Relaxed structures from a DFT study of the gas-phase oxidative addition IrCl(CO)2 + H2 → IrH2Cl(CO)2

They can include metastable forms and fragments. Learned potentials proposed many of the starting structures.

A free molecule (2 C, 1 Cl, 1 Ir and 2 O atoms, singlet), relaxed in ωB97X-D3(BJ):
6
pbc="F F F"
Ir -0.41 0.064 -0.682
C -0.387 -0.953 0.828
O -0.429 -1.629 1.75
C 1.004 0.925 0.1
O 1.891 1.507 0.528
Cl -1.669 0.087 -2.523

A free molecule (2 C, 1 Cl, 2 H, 1 Ir and 2 O atoms, singlet), relaxed in ωB97X-D3(BJ):
8
pbc="F F F"
Ir -0.099 -0.019 -0.004
C 0.327 -1.607 -1.033
O 0.626 -2.52 -1.629
C -0.357 1.601 1.031
O -0.457 2.553 1.634
Cl -2.394 -0.446 -0.1
H 1.122 0.68 -0.684
H 1.232 -0.242 0.784

An intermediate (2 C, 1 Cl, 2 H, 1 Ir and 2 O atoms, singlet), relaxed in ωB97X-D3(BJ):
8
pbc="F F F"
Ir -0.118 -0.1 -0.294
C -1.02 -0.679 1.266
O -1.574 -1.037 2.187
C 1.131 0.858 0.705
O 1.9 1.447 1.313
Cl -1.619 -1.259 -1.613
H 0.896 0.047 -1.765
H 0.404 0.723 -1.799
